Relaxed structures from a DFT study of the reaction SiH2Cl* → SiH2* + Cl* (decomposition of an adsorbed fragment; the group's Cl moves to a surface Si atom that is three or more bonds from its site, and its Si atom bonds to a surface Si atom that is two bonds from its site) at the two atoms of one dimer (Si-SiH2Cl and Si-Cl) on otherwise clean Si(001)-2×1, strained by +1.5% in its plane

They can include metastable forms and reference structures, such as a clean host or a free molecule. Learned potentials proposed many of the starting structures, and made any amorphous part.

A slab (Cl2H34Si113), relaxed in r2SCAN+rVV10 with the first 64 atoms held:
149
Lattice="15.6054 0 0 0 15.6054 0 0 0 25" pbc="T T F"
H 1.951 0.807 6
H 5.852 0.807 6
H 9.753 0.807 6
H 13.655 0.807 6
H 1.951 3.094 6
H 5.852 3.094 6
H 9.753 3.094 6
H 13.655 3.094 6
H 1.951 4.708 6
H 5.852 4.708 6
H 9.753 4.708 6
H 13.655 4.708 6
H 1.951 6.996 6
H 5.852 6.996 6
H 9.753 6.996 6
H 13.655 6.996 6
H 1.951 8.61 6
H 5.852 8.61 6
H 9.753 8.61 6
H 13.655 8.61 6
H 1.951 10.897 6
H 5.852 10.897 6
H 9.753 10.897 6
H 13.655 10.897 6
H 1.951 12.511 6
H 5.852 12.511 6
H 9.753 12.511 6
H 13.655 12.511 6
H 1.951 14.798 6
H 5.852 14.798 6
H 9.753 14.798 6
H 13.655 14.798 6
Si 1.951 1.951 6.955
Si 5.852 1.951 6.955
Si 9.753 1.951 6.955
Si 13.655 1.951 6.955
Si 1.951 5.852 6.955
Si 5.852 5.852 6.955
Si 9.753 5.852 6.955
Si 13.655 5.852 6.955
Si 1.951 9.753 6.955
Si 5.852 9.753 6.955
Si 9.753 9.753 6.955
Si 13.655 9.753 6.955
Si 1.951 13.655 6.955
Si 5.852 13.655 6.955
Si 9.753 13.655 6.955
Si 13.655 13.655 6.955
Si 0 1.951 8.3
Si 3.901 1.951 8.3
Si 7.803 1.951 8.3
Si 11.704 1.951 8.3
Si 0 5.852 8.3
Si 3.901 5.852 8.3
Si 7.803 5.852 8.3
Si 11.704 5.852 8.3
Si 0 9.753 8.3
Si 3.901 9.753 8.3
Si 7.803 9.753 8.3
Si 11.704 9.753 8.3
Si 0 13.655 8.3
Si 3.901 13.655 8.3
Si 7.803 13.655 8.3
Si 11.704 13.655 8.3
Si 3.957 0.004 9.641
Si 3.926 3.893 9.638
Si 7.765 3.897 9.643
Si 11.756 3.89 9.618
Si 15.565 3.899 9.628
Si 3.945 7.809 9.619
Si 7.774 7.808 9.63
Si 11.766 7.818 9.632
Si 15.589 7.805 9.642
Si 15.55 11.703 9.635
Si 7.773 0.003 9.654
Si 11.715 0.007 9.676
Si 15.574 0.001 9.651
Si 3.93 11.702 9.656
Si 7.758 11.7 9.657
Si 11.715 11.694 9.653
Si 9.779 3.87 10.85
Si 1.973 0 10.88
Si 1.932 3.901 10.879
Si 1.981 7.805 10.88
Si 9.776 7.841 10.852
Si 1.921 11.705 10.88
Si 9.734 11.675 10.928
Si 9.725 0.018 10.965
Si 5.848 7.819 11.044
Si 5.866 0.009 11.098
Si 13.654 0.003 11.101
Si 5.833 3.88 11.076
Si 13.659 3.898 11.061
Si 13.681 7.81 11.082
Si 5.844 11.7 11.115
Si 13.636 11.699 11.078
Si 9.847 5.854 12.034
Si 1.949 1.952 12.187
Si 1.969 5.853 12.184
Si 1.943 9.755 12.189
Si 9.713 13.631 12.228
Si 1.946 13.655 12.189
Si 9.698 2 12.278
Si 9.709 9.722 12.255
Si 13.7 5.844 12.447
Si 5.826 5.862 12.391
Si 5.858 1.955 12.522
Si 13.666 1.969 12.484
Si 5.841 9.725 12.499
Si 13.655 9.756 12.486
Si 13.662 13.643 12.481
Si 5.845 13.667 12.498
Si 7.976 5.859 13.373
Si 11.62 5.853 13.601
Si 3.778 1.845 13.715
Si 11.604 2.023 13.727
Si 0.122 2.065 13.718
Si 0.137 5.748 13.705
Si 3.808 5.958 13.708
Si 3.774 9.645 13.715
Si 11.579 9.736 13.706
Si 0.113 9.858 13.721
Si 0.116 13.547 13.718
Si 11.595 13.598 13.706
Si 7.9 13.688 13.738
Si 3.776 13.76 13.718
Si 7.892 2 13.84
Si 7.875 9.659 13.793
Si 0.987 0.002 14.44
Si 2.917 3.906 14.435
Si 1.001 7.804 14.439
Si 2.905 11.702 14.445
Si 10.675 0.011 14.471
Si 10.892 3.984 14.813
Si 10.942 7.745 14.832
Si 8.503 4.119 14.881
Si 8.536 7.591 14.874
Si 8.479 11.683 14.896
Si 10.888 11.672 14.856
Si 8.463 0.01 15.026
Si 3.212 0.001 15.13
Si 0.689 3.911 15.132
Si 3.231 7.798 15.13
Si 0.675 11.703 15.136
H 6.33 5.884 16.349
Si 7.822 5.87 16.403
Cl 11.694 7.674 16.775
Cl 7.772 11.694 16.852
H 8.245 5.875 17.831

A slab (Cl2H34Si113), relaxed in r2SCAN+rVV10 with the first 64 atoms held:
149
Lattice="15.6054 0 0 0 15.6054 0 0 0 25" pbc="T T F"
H 1.951 0.807 6
H 5.852 0.807 6
H 9.753 0.807 6
H 13.655 0.807 6
H 1.951 3.094 6
H 5.852 3.094 6
H 9.753 3.094 6
H 13.655 3.094 6
H 1.951 4.708 6
H 5.852 4.708 6
H 9.753 4.708 6
H 13.655 4.708 6
H 1.951 6.996 6
H 5.852 6.996 6
H 9.753 6.996 6
H 13.655 6.996 6
H 1.951 8.61 6
H 5.852 8.61 6
H 9.753 8.61 6
H 13.655 8.61 6
H 1.951 10.897 6
H 5.852 10.897 6
H 9.753 10.897 6
H 13.655 10.897 6
H 1.951 12.511 6
H 5.852 12.511 6
H 9.753 12.511 6
H 13.655 12.511 6
H 1.951 14.798 6
H 5.852 14.798 6
H 9.753 14.798 6
H 13.655 14.798 6
Si 1.951 1.951 6.955
Si 5.852 1.951 6.955
Si 9.753 1.951 6.955
Si 13.655 1.951 6.955
Si 1.951 5.852 6.955
Si 5.852 5.852 6.955
Si 9.753 5.852 6.955
Si 13.655 5.852 6.955
Si 1.951 9.753 6.955
Si 5.852 9.753 6.955
Si 9.753 9.753 6.955
Si 13.655 9.753 6.955
Si 1.951 13.655 6.955
Si 5.852 13.655 6.955
Si 9.753 13.655 6.955
Si 13.655 13.655 6.955
Si 0 1.951 8.3
Si 3.901 1.951 8.3
Si 7.803 1.951 8.3
Si 11.704 1.951 8.3
Si 0 5.852 8.3
Si 3.901 5.852 8.3
Si 7.803 5.852 8.3
Si 11.704 5.852 8.3
Si 0 9.753 8.3
Si 3.901 9.753 8.3
Si 7.803 9.753 8.3
Si 11.704 9.753 8.3
Si 0 13.655 8.3
Si 3.901 13.655 8.3
Si 7.803 13.655 8.3
Si 11.704 13.655 8.3
Si 3.963 0.002 9.645
Si 15.579 0.001 9.649
Si 3.913 3.895 9.636
Si 7.75 3.901 9.634
Si 11.747 3.888 9.624
Si 15.555 3.898 9.632
Si 3.955 7.811 9.626
Si 7.782 7.806 9.632
Si 11.779 7.814 9.624
Si 15.597 7.805 9.64
Si 15.541 11.705 9.638
Si 7.785 0.003 9.654
Si 11.739 0.01 9.664
Si 3.923 11.7 9.655
Si 7.746 11.699 9.655
Si 11.701 11.696 9.662
Si 9.755 3.873 10.841
Si 9.793 7.828 10.84
Si 1.977 0 10.88
Si 9.755 0.026 10.939
Si 1.922 3.9 10.882
Si 1.987 7.805 10.88
Si 1.915 11.705 10.881
Si 9.708 11.674 10.938
Si 5.88 0.004 11.104
Si 13.667 0.006 11.103
Si 5.821 3.887 11.066
Si 13.648 3.89 11.074
Si 5.861 7.825 11.06
Si 13.69 7.806 11.076
Si 5.834 11.693 11.115
Si 13.623 11.707 11.087
Si 9.851 5.851 12.039
Si 1.942 1.95 12.19
Si 1.968 5.853 12.187
Si 1.944 9.754 12.189
Si 1.944 13.656 12.189
Si 9.734 13.652 12.218
Si 9.729 1.997 12.253
Si 9.692 9.702 12.25
Si 13.701 5.846 12.449
Si 5.828 5.859 12.398
Si 5.843 1.963 12.507
Si 13.642 1.96 12.503
Si 5.857 9.734 12.524
Si 13.663 9.753 12.477
Si 5.845 13.655 12.502
Si 13.647 13.653 12.497
Si 7.981 5.863 13.379
Si 11.622 5.844 13.61
Si 3.771 1.845 13.717
Si 11.561 1.927 13.732
Si 0.113 2.063 13.722
Si 0.136 5.747 13.709
Si 3.806 5.959 13.711
Si 3.774 9.645 13.718
Si 11.588 9.694 13.694
Si 0.116 9.857 13.723
Si 0.113 13.551 13.719
Si 7.906 13.56 13.741
Si 11.576 13.748 13.732
Si 3.772 13.76 13.721
Si 7.877 2.085 13.812
Si 7.901 9.714 13.832
Si 0.991 0.005 14.444
Si 2.908 3.908 14.432
Si 1.001 7.802 14.444
Si 2.895 11.701 14.444
Si 8.795 0.016 14.482
Si 10.665 11.706 14.459
Si 10.969 3.941 14.843
Si 10.921 7.731 14.846
Si 8.566 4.146 14.885
Si 8.518 7.601 14.878
Si 3.219 0.001 15.142
Si 11.014 0.029 15.067
Si 0.684 3.908 15.138
Si 3.232 7.799 15.137
Si 0.668 11.706 15.141
Si 8.458 11.672 15.094
H 6.365 5.846 16.384
Si 7.857 5.864 16.422
Cl 11.708 3.979 16.785
Cl 11.683 7.748 16.78
H 8.298 5.866 17.844

A slab (Cl2H34Si113), relaxed in r2SCAN+rVV10 with the first 64 atoms held:
149
Lattice="15.6054 0 0 0 15.6054 0 0 0 25" pbc="T T F"
H 1.951 0.807 6
H 5.852 0.807 6
H 9.753 0.807 6
H 13.655 0.807 6
H 1.951 3.094 6
H 5.852 3.094 6
H 9.753 3.094 6
H 13.655 3.094 6
H 1.951 4.708 6
H 5.852 4.708 6
H 9.753 4.708 6
H 13.655 4.708 6
H 1.951 6.996 6
H 5.852 6.996 6
H 9.753 6.996 6
H 13.655 6.996 6
H 1.951 8.61 6
H 5.852 8.61 6
H 9.753 8.61 6
H 13.655 8.61 6
H 1.951 10.897 6
H 5.852 10.897 6
H 9.753 10.897 6
H 13.655 10.897 6
H 1.951 12.511 6
H 5.852 12.511 6
H 9.753 12.511 6
H 13.655 12.511 6
H 1.951 14.798 6
H 5.852 14.798 6
H 9.753 14.798 6
H 13.655 14.798 6
Si 1.951 1.951 6.955
Si 5.852 1.951 6.955
Si 9.753 1.951 6.955
Si 13.655 1.951 6.955
Si 1.951 5.852 6.955
Si 5.852 5.852 6.955
Si 9.753 5.852 6.955
Si 13.655 5.852 6.955
Si 1.951 9.753 6.955
Si 5.852 9.753 6.955
Si 9.753 9.753 6.955
Si 13.655 9.753 6.955
Si 1.951 13.655 6.955
Si 5.852 13.655 6.955
Si 9.753 13.655 6.955
Si 13.655 13.655 6.955
Si 0 1.951 8.3
Si 3.901 1.951 8.3
Si 7.803 1.951 8.3
Si 11.704 1.951 8.3
Si 0 5.852 8.3
Si 3.901 5.852 8.3
Si 7.803 5.852 8.3
Si 11.704 5.852 8.3
Si 0 9.753 8.3
Si 3.901 9.753 8.3
Si 7.803 9.753 8.3
Si 11.704 9.753 8.3
Si 0 13.655 8.3
Si 3.901 13.655 8.3
Si 7.803 13.655 8.3
Si 11.704 13.655 8.3
Si 3.955 0.001 9.648
Si 15.586 -0.001 9.649
Si 3.91 3.896 9.637
Si 7.759 3.895 9.63
Si 11.749 3.886 9.619
Si 15.577 3.898 9.644
Si 3.933 7.811 9.626
Si 7.772 7.807 9.623
Si 11.772 7.815 9.619
Si 15.587 7.806 9.629
Si 7.787 0.008 9.662
Si 11.736 0.01 9.666
Si 3.922 11.699 9.657
Si 7.755 11.701 9.651
Si 11.702 11.698 9.659
Si 15.559 11.702 9.65
Si 9.763 3.875 10.844
Si 9.782 7.847 10.828
Si 1.94 3.898 10.927
Si 1.959 7.805 10.883
Si 1.93 11.706 10.919
Si 9.715 11.678 10.941
Si 1.974 15.601 10.897
Si 9.76 0.029 10.959
Si 5.827 3.873 11.047
Si 5.849 7.827 11.043
Si 5.876 -0.001 11.102
Si 13.65 3.877 11.06
Si 13.683 7.811 11.062
Si 5.843 11.703 11.098
Si 13.623 11.71 11.078
Si 13.669 15.599 11.092
Si 9.833 5.864 12.01
Si 1.953 1.939 12.209
Si 1.951 5.88 12.205
Si 1.928 9.729 12.202
Si 9.693 9.706 12.25
Si 1.949 13.659 12.212
Si 9.727 13.653 12.226
Si 9.725 2.02 12.286
Si 5.835 5.849 12.354
Si 13.699 5.841 12.408
Si 13.666 1.946 12.483
Si 5.831 1.958 12.499
Si 5.881 9.744 12.49
Si 13.645 9.755 12.458
Si 13.647 13.65 12.486
Si 5.841 13.651 12.501
Si 7.967 5.87 13.36
Si 11.632 5.871 13.556
Si 3.779 1.827 13.731
Si 0.116 2.028 13.71
Si 0.101 5.749 13.694
Si 3.833 5.863 13.662
Si 3.805 9.74 13.663
Si 11.587 9.692 13.694
Si 0.083 9.843 13.699
Si 7.895 13.548 13.744
Si 0.102 13.566 13.715
Si 11.58 13.725 13.72
Si 3.782 13.769 13.734
Si 11.619 1.879 13.752
Si 7.855 2.063 13.805
Si 7.902 9.721 13.823
Si 2.886 3.861 14.399
Si 2.872 11.742 14.413
Si 0.994 15.597 14.425
Si 0.76 7.795 14.533
Si 10.657 11.698 14.451
Si 8.757 15.603 14.486
Si 10.87 3.927 14.556
Si 10.908 7.722 14.83
Si 3.117 7.8 14.82
Si 8.528 4.132 14.863
Si 8.505 7.602 14.861
Si 0.67 3.893 15.094
Si 0.655 11.699 15.095
Si 8.448 11.665 15.113
Si 10.991 15.602 15.058
Si 3.216 15.601 15.159
H 6.374 5.817 16.381
Si 7.865 5.866 16.405
Cl 11.668 7.635 16.767
Cl 3.708 7.808 16.812
H 8.324 5.853 17.822

A slab (Cl2H34Si113), relaxed in r2SCAN+rVV10 with the first 64 atoms held:
149
Lattice="15.6054 0 0 0 15.6054 0 0 0 25" pbc="T T F"
H 1.951 0.807 6
H 5.852 0.807 6
H 9.753 0.807 6
H 13.655 0.807 6
H 1.951 3.094 6
H 5.852 3.094 6
H 9.753 3.094 6
H 13.655 3.094 6
H 1.951 4.708 6
H 5.852 4.708 6
H 9.753 4.708 6
H 13.655 4.708 6
H 1.951 6.996 6
H 5.852 6.996 6
H 9.753 6.996 6
H 13.655 6.996 6
H 1.951 8.61 6
H 5.852 8.61 6
H 9.753 8.61 6
H 13.655 8.61 6
H 1.951 10.897 6
H 5.852 10.897 6
H 9.753 10.897 6
H 13.655 10.897 6
H 1.951 12.511 6
H 5.852 12.511 6
H 9.753 12.511 6
H 13.655 12.511 6
H 1.951 14.798 6
H 5.852 14.798 6
H 9.753 14.798 6
H 13.655 14.798 6
Si 1.951 1.951 6.955
Si 5.852 1.951 6.955
Si 9.753 1.951 6.955
Si 13.655 1.951 6.955
Si 1.951 5.852 6.955
Si 5.852 5.852 6.955
Si 9.753 5.852 6.955
Si 13.655 5.852 6.955
Si 1.951 9.753 6.955
Si 5.852 9.753 6.955
Si 9.753 9.753 6.955
Si 13.655 9.753 6.955
Si 1.951 13.655 6.955
Si 5.852 13.655 6.955
Si 9.753 13.655 6.955
Si 13.655 13.655 6.955
Si 0 1.951 8.3
Si 3.901 1.951 8.3
Si 7.803 1.951 8.3
Si 11.704 1.951 8.3
Si 0 5.852 8.3
Si 3.901 5.852 8.3
Si 7.803 5.852 8.3
Si 11.704 5.852 8.3
Si 0 9.753 8.3
Si 3.901 9.753 8.3
Si 7.803 9.753 8.3
Si 11.704 9.753 8.3
Si 0 13.655 8.3
Si 3.901 13.655 8.3
Si 7.803 13.655 8.3
Si 11.704 13.655 8.3
Si 3.964 0.002 9.645
Si 3.919 3.894 9.637
Si 7.768 3.895 9.637
Si 11.752 3.888 9.621
Si 15.572 3.9 9.638
Si 3.939 7.811 9.625
Si 7.774 7.807 9.626
Si 11.771 7.814 9.621
Si 15.582 7.805 9.634
Si 15.555 11.701 9.644
Si 7.782 0.005 9.656
Si 11.723 0.01 9.667
Si 15.578 0.001 9.65
Si 3.926 11.701 9.656
Si 7.757 11.701 9.653
Si 11.703 11.696 9.66
Si 9.783 7.832 10.832
Si 1.939 3.904 10.904
Si 9.773 3.867 10.854
Si 1.964 7.804 10.876
Si 1.928 11.702 10.903
Si 9.717 11.676 10.944
Si 1.978 15.604 10.879
Si 9.743 0.034 10.955
Si 5.85 7.825 11.047
Si 5.877 0.005 11.107
Si 13.656 0.004 11.095
Si 5.832 3.877 11.056
Si 13.656 3.894 11.063
Si 13.676 7.807 11.073
Si 5.844 11.703 11.103
Si 13.628 11.7 11.078
Si 9.843 5.856 12.024
Si 1.955 1.943 12.194
Si 1.941 5.871 12.197
Si 1.913 9.738 12.193
Si 9.689 9.699 12.249
Si 1.949 13.661 12.198
Si 9.708 13.656 12.221
Si 9.716 2.001 12.284
Si 13.689 5.845 12.441
Si 5.843 5.853 12.37
Si 5.848 1.964 12.514
Si 13.655 1.962 12.486
Si 5.872 9.742 12.496
Si 13.65 9.752 12.476
Si 13.653 13.647 12.478
Si 5.845 13.655 12.506
Si 7.979 5.862 13.372
Si 11.61 5.848 13.591
Si 3.779 1.832 13.729
Si 0.114 2.04 13.71
Si 11.598 1.996 13.738
Si 0.12 5.788 13.698
Si 3.823 5.885 13.669
Si 3.786 9.727 13.664
Si 11.58 9.681 13.702
Si 0.101 9.814 13.711
Si 0.106 13.563 13.716
Si 7.902 13.584 13.746
Si 11.584 13.675 13.701
Si 3.778 13.772 13.733
Si 7.877 2.071 13.82
Si 7.895 9.706 13.825
Si 2.88 3.873 14.42
Si 2.859 11.738 14.427
Si 0.996 15.604 14.444
Si 10.628 11.675 14.462
Si 8.572 0.015 14.737
Si 10.873 0.025 14.787
Si 10.927 3.976 14.814
Si 10.904 7.717 14.84
Si 0.702 7.798 14.761
Si 8.54 4.142 14.889
Si 8.5 7.599 14.874
Si 3.088 7.806 14.858
Si 0.665 3.911 15.072
Si 0.645 11.694 15.087
Si 8.423 11.671 15.078
Si 3.223 0 15.158
H 6.323 5.845 16.338
Si 7.813 5.867 16.405
Cl 11.664 7.658 16.779
Cl 3.812 7.83 16.807
H 8.226 5.876 17.836

A slab (Cl2H34Si113), relaxed in r2SCAN+rVV10 with the first 64 atoms held:
149
Lattice="15.6054 0 0 0 15.6054 0 0 0 25" pbc="T T F"
H 1.951 0.807 6
H 5.852 0.807 6
H 9.753 0.807 6
H 13.655 0.807 6
H 1.951 3.094 6
H 5.852 3.094 6
H 9.753 3.094 6
H 13.655 3.094 6
H 1.951 4.708 6
H 5.852 4.708 6
H 9.753 4.708 6
H 13.655 4.708 6
H 1.951 6.996 6
H 5.852 6.996 6
H 9.753 6.996 6
H 13.655 6.996 6
H 1.951 8.61 6
H 5.852 8.61 6
H 9.753 8.61 6
H 13.655 8.61 6
H 1.951 10.897 6
H 5.852 10.897 6
H 9.753 10.897 6
H 13.655 10.897 6
H 1.951 12.511 6
H 5.852 12.511 6
H 9.753 12.511 6
H 13.655 12.511 6
H 1.951 14.798 6
H 5.852 14.798 6
H 9.753 14.798 6
H 13.655 14.798 6
Si 1.951 1.951 6.955
Si 5.852 1.951 6.955
Si 9.753 1.951 6.955
Si 13.655 1.951 6.955
Si 1.951 5.852 6.955
Si 5.852 5.852 6.955
Si 9.753 5.852 6.955
Si 13.655 5.852 6.955
Si 1.951 9.753 6.955
Si 5.852 9.753 6.955
Si 9.753 9.753 6.955
Si 13.655 9.753 6.955
Si 1.951 13.655 6.955
Si 5.852 13.655 6.955
Si 9.753 13.655 6.955
Si 13.655 13.655 6.955
Si 0 1.951 8.3
Si 3.901 1.951 8.3
Si 7.803 1.951 8.3
Si 11.704 1.951 8.3
Si 0 5.852 8.3
Si 3.901 5.852 8.3
Si 7.803 5.852 8.3
Si 11.704 5.852 8.3
Si 0 9.753 8.3
Si 3.901 9.753 8.3
Si 7.803 9.753 8.3
Si 11.704 9.753 8.3
Si 0 13.655 8.3
Si 3.901 13.655 8.3
Si 7.803 13.655 8.3
Si 11.704 13.655 8.3
Si 3.959 0.004 9.64
Si 15.578 0 9.65
Si 3.917 3.895 9.633
Si 7.754 3.899 9.635
Si 11.748 3.888 9.622
Si 15.563 3.897 9.627
Si 3.945 7.81 9.62
Si 7.772 7.805 9.624
Si 11.766 7.817 9.632
Si 15.593 7.806 9.637
Si 15.546 11.703 9.637
Si 7.794 0.008 9.663
Si 11.725 0.009 9.68
Si 3.926 11.7 9.655
Si 7.762 11.698 9.659
Si 11.712 11.695 9.659
Si 9.761 3.881 10.845
Si 9.772 7.851 10.846
Si 1.929 3.9 10.88
Si 1.981 7.807 10.88
Si 1.919 11.704 10.883
Si 9.731 11.668 10.941
Si 1.977 15.601 10.88
Si 9.751 0.023 10.992
Si 5.85 7.823 11.045
Si 5.875 0.003 11.092
Si 5.824 3.887 11.066
Si 13.655 3.887 11.06
Si 13.689 7.818 11.073
Si 5.841 11.691 11.107
Si 13.635 11.701 11.085
Si 13.665 15.594 11.105
Si 9.829 5.864 12.019
Si 1.949 1.948 12.182
Si 1.97 5.854 12.181
Si 1.945 9.754 12.191
Si 9.759 13.624 12.248
Si 1.948 13.654 12.192
Si 9.71 2.029 12.295
Si 9.723 9.716 12.267
Si 13.726 5.846 12.42
Si 5.816 5.864 12.391
Si 5.832 1.957 12.5
Si 13.682 1.957 12.482
Si 5.851 9.724 12.507
Si 13.653 9.755 12.486
Si 13.65 13.636 12.501
Si 5.837 13.658 12.484
Si 7.965 5.878 13.374
Si 11.649 5.896 13.556
Si 3.769 1.841 13.717
Si 0.132 2.055 13.719
Si 0.144 5.747 13.705
Si 3.802 5.959 13.709
Si 3.778 9.645 13.714
Si 11.586 9.775 13.708
Si 0.113 9.86 13.719
Si 0.115 13.543 13.72
Si 7.895 13.592 13.708
Si 11.588 13.585 13.735
Si 3.778 13.757 13.717
Si 11.636 1.899 13.752
Si 7.845 2.068 13.826
Si 7.891 9.662 13.8
Si 2.912 3.906 14.429
Si 1 7.808 14.434
Si 2.91 11.7 14.445
Si 0.995 15.596 14.44
Si 8.751 0.016 14.486
Si 10.833 3.943 14.484
Si 10.961 7.762 14.826
Si 8.504 4.141 14.885
Si 8.556 7.596 14.867
Si 8.599 11.647 14.91
Si 10.984 15.568 14.919
Si 10.987 11.667 14.96
Si 0.687 3.906 15.133
Si 3.229 7.8 15.131
Si 0.681 11.7 15.138
Si 3.222 15.602 15.139
H 6.401 5.86 16.417
Si 7.893 5.896 16.427
Cl 11.693 7.626 16.773
Cl 7.782 11.707 16.828
H 8.366 5.876 17.838

A slab (Cl2H34Si113), relaxed in r2SCAN+rVV10 with the first 64 atoms held:
149
Lattice="15.6054 0 0 0 15.6054 0 0 0 25" pbc="T T F"
H 1.951 0.807 6
H 5.852 0.807 6
H 9.753 0.807 6
H 13.655 0.807 6
H 1.951 3.094 6
H 5.852 3.094 6
H 9.753 3.094 6
H 13.655 3.094 6
H 1.951 4.708 6
H 5.852 4.708 6
H 9.753 4.708 6
H 13.655 4.708 6
H 1.951 6.996 6
H 5.852 6.996 6
H 9.753 6.996 6
H 13.655 6.996 6
H 1.951 8.61 6
H 5.852 8.61 6
H 9.753 8.61 6
H 13.655 8.61 6
H 1.951 10.897 6
H 5.852 10.897 6
H 9.753 10.897 6
H 13.655 10.897 6
H 1.951 12.511 6
H 5.852 12.511 6
H 9.753 12.511 6
H 13.655 12.511 6
H 1.951 14.798 6
H 5.852 14.798 6
H 9.753 14.798 6
H 13.655 14.798 6
Si 1.951 1.951 6.955
Si 5.852 1.951 6.955
Si 9.753 1.951 6.955
Si 13.655 1.951 6.955
Si 1.951 5.852 6.955
Si 5.852 5.852 6.955
Si 9.753 5.852 6.955
Si 13.655 5.852 6.955
Si 1.951 9.753 6.955
Si 5.852 9.753 6.955
Si 9.753 9.753 6.955
Si 13.655 9.753 6.955
Si 1.951 13.655 6.955
Si 5.852 13.655 6.955
Si 9.753 13.655 6.955
Si 13.655 13.655 6.955
Si 0 1.951 8.3
Si 3.901 1.951 8.3
Si 7.803 1.951 8.3
Si 11.704 1.951 8.3
Si 0 5.852 8.3
Si 3.901 5.852 8.3
Si 7.803 5.852 8.3
Si 11.704 5.852 8.3
Si 0 9.753 8.3
Si 3.901 9.753 8.3
Si 7.803 9.753 8.3
Si 11.704 9.753 8.3
Si 0 13.655 8.3
Si 3.901 13.655 8.3
Si 7.803 13.655 8.3
Si 11.704 13.655 8.3
Si 3.959 0.004 9.642
Si 3.922 3.894 9.637
Si 7.764 3.898 9.641
Si 11.75 3.889 9.622
Si 15.562 3.899 9.629
Si 3.946 7.809 9.62
Si 7.775 7.808 9.629
Si 11.767 7.818 9.631
Si 15.59 7.806 9.641
Si 15.548 11.703 9.635
Si 7.783 0.004 9.658
Si 11.719 0.007 9.676
Si 15.573 0.001 9.651
Si 3.926 11.7 9.653
Si 7.756 11.699 9.654
Si 11.713 11.695 9.654
Si 9.777 7.84 10.85
Si 1.974 -0.001 10.879
Si 1.929 3.901 10.879
Si 9.771 3.868 10.854
Si 1.982 7.805 10.879
Si 1.919 11.704 10.88
Si 9.728 11.674 10.926
Si 9.736 0.024 10.972
Si 5.85 7.818 11.046
Si 5.872 0.011 11.097
Si 13.656 0.004 11.104
Si 5.83 3.885 11.07
Si 13.656 3.896 11.063
Si 13.683 7.809 11.079
Si 5.84 11.694 11.107
Si 13.635 11.699 11.079
Si 9.847 5.855 12.032
Si 1.949 1.95 12.186
Si 1.97 5.852 12.184
Si 1.944 9.753 12.188
Si 9.734 13.63 12.22
Si 1.946 13.655 12.188
Si 9.718 2.002 12.291
Si 9.713 9.721 12.254
Si 13.7 5.845 12.444
Si 5.829 5.861 12.396
Si 5.851 1.962 12.516
Si 13.663 1.97 12.491
Si 5.843 9.726 12.501
Si 13.657 9.754 12.483
Si 13.659 13.642 12.484
Si 5.835 13.661 12.486
Si 7.981 5.864 13.376
Si 11.62 5.852 13.596
Si 3.776 1.846 13.716
Si 11.605 2.007 13.742
Si 0.123 2.062 13.717
Si 0.136 5.748 13.703
Si 3.809 5.957 13.709
Si 3.774 9.643 13.715
Si 11.584 9.732 13.705
Si 0.114 9.856 13.72
Si 0.116 13.548 13.717
Si 7.895 13.634 13.71
Si 11.587 13.617 13.698
Si 3.775 13.759 13.718
Si 7.881 2.065 13.831
Si 7.881 9.656 13.794
Si 0.99 0.001 14.44
Si 2.914 3.907 14.435
Si 1.001 7.802 14.44
Si 2.905 11.7 14.444
Si 10.88 0.007 14.722
Si 8.594 0.018 14.764
Si 10.931 3.984 14.827
Si 10.948 7.743 14.83
Si 10.916 11.674 14.85
Si 8.54 4.145 14.896
Si 8.542 7.594 14.876
Si 8.512 11.666 14.903
Si 3.217 0 15.134
Si 0.688 3.91 15.13
Si 3.231 7.797 15.131
Si 0.676 11.702 15.134
H 6.333 5.885 16.342
Si 7.825 5.883 16.411
Cl 11.697 7.673 16.774
Cl 7.796 11.706 16.855
H 8.235 5.893 17.843
